Relaxed crystal structures

Ca3Bi2O7 (Cmc21), relaxed in r2SCAN+rVV10:
{"group": "Cmc2_1", "cell": {"a": 20.062, "b": 5.786, "c": 6.038}, "sites": [["Ca", "4a", 0, 0.2277, 0], ["Ca", "8b", 0.196, 0.2402, 0.1257], ["Bi", "8b", 0.1037, 0.2552, 0.558], ["O", "4a", 0, 0.3919, 0.6313], ["O", "8b", 0.0768, 0.0582, 0.2491], ["O", "8b", 0.1353, 0.4437, 0.8554], ["O", "8b", 0.2047, 0.1297, 0.5007]]}

Bi5Ga2O12 (C2/m), relaxed in r2SCAN+rVV10:
{"group": "C2/m", "cell": {"a": 12.464, "b": 6.064, "c": 7.035, "beta": 107.39}, "sites": [["Bi", "2a", 0, 0, 0], ["Bi", "4i", 0.315, 0, 0.661], ["Bi", "4i", 0.3161, 0, 0.1492], ["Ga", "4h", 0, 0.2361, 0.5], ["O", "4i", -0.0007, 0, 0.3101], ["O", "4i", 0.5005, 0, 0.687], ["O", "8j", 0.1311, 0.235, 0.069], ["O", "8j", 0.164, 0.2712, 0.5868]]}

Bi2O2Te (I4/mmm), relaxed in r2SCAN:
{"group": "I4/mmm", "cell": {"a": 3.989, "c": 12.79}, "sites": [["Bi", "4e", 0, 0, 0.3458], ["O", "4d", 0, 0.5, 0.25], ["Te", "2a", 0, 0, 0]]}

Bi2Ir2O7 (Fd-3m), relaxed in r2SCAN+rVV10:
{"group": "Fd-3m", "origin": 2, "cell": {"a": 10.303}, "sites": [["Bi", "16c", 0, 0, 0], ["Ir", "16d", 0.5, 0.5, 0.5], ["O", "8a", 0.125, 0.125, 0.125], ["O", "48f", 0.4188, 0.125, 0.125]]}

BiZr2O2 (P-3m1), relaxed in r2SCAN+rVV10:
{"group": "P-3m1", "cell": {"a": 3.734, "c": 6.937}, "sites": [["Bi", "1a", 0, 0, 0], ["Zr", "2d", "1/3", "2/3", 0.3146], ["O", "2d", "1/3", "2/3", 0.6278]]}
